Relaxed surfaces of CuHg2AlTe4 (Pmn21)

Miller indices refer to the conventional cell with roughly a = 8.9 Å, b = 7.8 Å, c = 7.4 Å. A slab's termination, or an adsorbate's site, needn't be the most stable one. Unless it was free, the lattice is the bulk crystal's, which may come from another functional.

A (010) slab with CO added as an adsorbate (4 Al, 1 C, 4 Cu, 8 Hg, 1 O and 16 Te atoms), relaxed in r2SCAN with the first 16 atoms held:
34
Lattice="7.3274 0 0 0 8.8164 0 0 0 27.0485" pbc="T T F"
Te 6.652 2.187 5.728
Te 6.652 6.629 5.728
Hg 4.086 2.145 6.556
Hg 4.086 6.671 6.556
Cu 7.172 0 7.071
Al 7.221 4.408 7.052
Te 2.557 4.408 7.24
Te 2.479 0 7.368
Te 6.232 0 9.497
Te 6.2 4.408 9.496
Cu 3.607 4.408 9.597
Al 3.596 0 9.781
Hg 0.007 2.209 10.889
Te 2.848 2.268 10.914
Te 2.848 6.548 10.914
Hg 0.007 6.607 10.889
Te 6.503 2.107 13.625
Te 6.502 6.716 13.625
Hg 3.649 2.261 13.666
Hg 3.648 6.563 13.666
Al 7.318 4.412 14.588
Cu 0.005 0.004 15.02
Te 2.604 0.004 15.091
Te 2.55 4.411 15.121
Te 6.189 4.413 17.042
Te 6.356 0.004 17.409
Al 3.715 0.004 17.497
Hg 0.565 2.398 17.871
Hg 0.566 6.429 17.87
Cu 4.245 4.41 18.893
Te 3 2.102 18.977
Te 3.001 6.721 18.977
C 5.255 4.41 20.442
O 5.807 4.411 21.434

A (010) slab with CO added as an adsorbate (4 Al, 1 C, 4 Cu, 8 Hg, 1 O and 16 Te atoms), relaxed in r2SCAN with the first 16 atoms held:
34
Lattice="7.3274 0 0 0 8.8164 0 0 0 27.0485" pbc="T T F"
Te 6.652 2.187 5.728
Te 6.652 6.629 5.728
Hg 4.086 2.145 6.556
Hg 4.086 6.671 6.556
Cu 7.172 0 7.071
Al 7.221 4.408 7.052
Te 2.557 4.408 7.24
Te 2.479 0 7.368
Te 6.232 0 9.497
Te 6.2 4.408 9.496
Cu 3.607 4.408 9.597
Al 3.596 0 9.781
Hg 0.007 2.209 10.889
Te 2.848 2.268 10.914
Te 2.848 6.548 10.914
Hg 0.007 6.607 10.889
Te 6.51 2.151 13.634
Te 6.508 6.679 13.633
Hg 3.671 2.204 13.659
Hg 3.669 6.624 13.66
Al 7.266 4.416 14.763
Cu 7.273 0.005 14.943
Te 2.537 0.007 15.055
Te 2.57 4.413 15.056
Te 6.147 4.431 17.17
Te 6.221 0.03 17.298
Al 3.56 0.009 17.497
Cu 3.515 4.418 17.479
Hg 0.408 2.301 18.036
Hg 0.418 6.587 17.981
Te 2.991 2.228 18.823
Te 2.983 6.607 18.819
C 6.422 2.048 20.851
O 6.223 1.395 21.746

A (010) slab (4 Al, 4 Cu, 8 Hg and 16 Te atoms), relaxed in r2SCAN with the first 16 atoms held:
32
Lattice="7.3274 0 0 0 8.8164 0 0 0 27.0485" pbc="T T F"
Te 6.652 2.187 5.728
Te 6.652 6.629 5.728
Hg 4.086 2.145 6.556
Hg 4.086 6.671 6.556
Cu 7.172 0 7.071
Al 7.221 4.408 7.052
Te 2.557 4.408 7.24
Te 2.479 0 7.368
Te 6.232 0 9.497
Te 6.2 4.408 9.496
Cu 3.607 4.408 9.597
Al 3.596 0 9.781
Hg 0.007 2.209 10.889
Te 2.848 2.268 10.914
Te 2.848 6.548 10.914
Hg 0.007 6.607 10.889
Te 6.501 2.124 13.633
Te 6.501 6.655 13.634
Hg 3.662 2.178 13.662
Hg 3.661 6.599 13.661
Al 7.253 4.389 14.764
Cu 7.261 8.796 14.951
Te 2.559 4.388 15.051
Te 2.525 8.797 15.055
Te 6.133 4.389 17.172
Te 6.201 8.797 17.302
Cu 3.5 4.386 17.476
Al 3.539 8.79 17.5
Hg 0.408 2.241 17.983
Hg 0.406 6.543 17.99
Te 2.973 2.198 18.818
Te 2.97 6.572 18.822

A (010) slab (4 Al, 4 Cu, 8 Hg and 16 Te atoms), relaxed in HSE06+D4 with the first 16 atoms held:
32
Lattice="7.3274 0 0 0 8.8164 0 0 0 27.0485" pbc="T T F"
Te 6.652 2.187 5.728
Te 6.652 6.629 5.728
Hg 4.086 2.145 6.556
Hg 4.086 6.671 6.556
Cu 7.172 0 7.071
Al 7.221 4.408 7.052
Te 2.557 4.408 7.24
Te 2.479 0 7.368
Te 6.232 0 9.497
Te 6.2 4.408 9.496
Cu 3.607 4.408 9.597
Al 3.596 0 9.781
Hg 0.007 2.209 10.889
Te 2.848 2.268 10.914
Te 2.848 6.548 10.914
Hg 0.007 6.607 10.889
Hg 3.688 2.198 13.602
Te 6.499 2.158 13.578
Hg 3.688 6.618 13.602
Te 6.499 6.659 13.578
Al 7.276 4.408 14.667
Cu 7.288 0 14.847
Te 2.564 0 14.934
Te 2.564 4.408 14.916
Te 6.189 4.408 17.063
Te 6.224 0 17.204
Cu 3.529 4.408 17.328
Al 3.571 0 17.354
Hg 0.438 2.24 17.831
Hg 0.438 6.576 17.831
Te 2.99 2.2 18.657
Te 2.99 6.616 18.657

A (010) slab with CO added as an adsorbate (4 Al, 1 C, 4 Cu, 8 Hg, 1 O and 16 Te atoms), relaxed in HSE06+D4 with the first 16 atoms held:
34
Lattice="7.3274 0 0 0 8.8164 0 0 0 27.0485" pbc="T T F"
Te 6.652 2.187 5.728
Te 6.652 6.629 5.728
Hg 4.086 2.145 6.556
Hg 4.086 6.671 6.556
Cu 7.172 0 7.071
Al 7.221 4.408 7.052
Te 2.557 4.408 7.24
Te 2.479 0 7.368
Te 6.232 0 9.497
Te 6.2 4.408 9.496
Cu 3.607 4.408 9.597
Al 3.596 0 9.781
Hg 0.007 2.209 10.889
Te 2.848 2.268 10.914
Te 2.848 6.548 10.914
Hg 0.007 6.607 10.889
Hg 3.688 2.197 13.599
Te 6.495 2.158 13.572
Hg 3.686 6.615 13.601
Te 6.493 6.657 13.568
Al 7.276 4.409 14.659
Cu 7.293 8.813 14.824
Te 2.562 -0.001 14.921
Te 2.562 4.406 14.911
Te 6.184 4.42 17.048
Te 6.219 0.016 17.179
Al 3.57 0.001 17.341
Cu 3.54 4.403 17.315
Hg 0.413 2.269 17.848
Hg 0.423 6.592 17.812
Te 2.98 2.201 18.637
Te 2.979 6.613 18.632
C 6.324 1.973 20.618
O 6.044 1.347 21.504
